Relaxed structures from a DFT study of gaseous Cu(OH)(dmap); name: (1-dimethylamino-2-propoxo)(hydroxo)copper

They can include metastable forms and fragments. An ion may have rearranged or come apart. Learned potentials proposed many of the starting structures.

The neutral form of Cu(OH)(dmap) (5 C, 1 Cu, 13 H, 1 N and 2 O atoms, doublet), relaxed in ωB97X-D3(BJ):
22
pbc="F F F"
Cu -1.715 0.327 0.741
O -2.836 1.728 0.595
H -3.591 1.595 0.014
O -0.897 -1.196 1.306
C 0.439 -1.294 0.908
C 0.864 -2.756 0.795
C 0.616 -0.568 -0.432
N -0.071 0.743 -0.37
C -0.405 1.271 -1.698
C 0.687 1.74 0.401
H 1.106 -0.809 1.656
H 0.236 -3.275 0.053
H 1.922 -2.851 0.499
H 0.726 -3.255 1.765
H 1.676 -0.437 -0.72
H 0.113 -1.159 -1.214
H 0.51 1.484 -2.28
H -0.992 2.192 -1.577
H -1.013 0.536 -2.244
H 0.91 1.347 1.402
H 0.078 2.648 0.506
H 1.637 1.988 -0.107

The cation of Cu(OH)(dmap) (5 C, 1 Cu, 13 H, 1 N and 2 O atoms, charge +1, triplet), relaxed in ωB97X-D3(BJ):
22
pbc="F F F"
Cu -1.74 0.434 0.651
O -3.103 1.522 0.682
H -3.792 1.55 0.006
O -0.83 -1.129 1.389
C 0.439 -1.318 0.869
C 0.823 -2.797 0.805
C 0.614 -0.546 -0.444
N -0.055 0.772 -0.367
C -0.339 1.306 -1.72
C 0.747 1.754 0.405
H 1.061 -0.854 1.679
H 0.191 -3.318 0.071
H 1.875 -2.89 0.499
H 0.694 -3.269 1.788
H 1.682 -0.436 -0.697
H 0.136 -1.125 -1.249
H 0.6 1.453 -2.279
H -0.858 2.269 -1.624
H -0.981 0.604 -2.269
H 0.94 1.381 1.421
H 0.187 2.696 0.481
H 1.709 1.942 -0.099

The anion of Cu(OH)(dmap) (5 C, 1 Cu, 13 H, 1 N and 2 O atoms, charge -1, singlet), relaxed in ωB97X-D3(BJ):
22
pbc="F F F"
Cu 1.25 2.983 0.919
O 2.093 4.348 1.811
H 2.263 5.067 1.194
O 0.332 1.609 0.086
C 0.978 0.466 -0.353
C 1.745 -0.253 0.767
C -0.003 -0.502 -1.051
N -0.929 -1.215 -0.172
C -1.582 -2.302 -0.868
C -1.912 -0.332 0.439
H 1.727 0.706 -1.151
H 1.053 -0.536 1.576
H 2.248 -1.17 0.404
H 2.504 0.429 1.183
H -0.559 0.08 -1.822
H 0.59 -1.269 -1.582
H -2.205 -1.955 -1.728
H -0.834 -3.013 -1.258
H -2.245 -2.85 -0.176
H -2.63 0.072 -0.313
H -1.397 0.524 0.895
H -2.487 -0.888 1.2
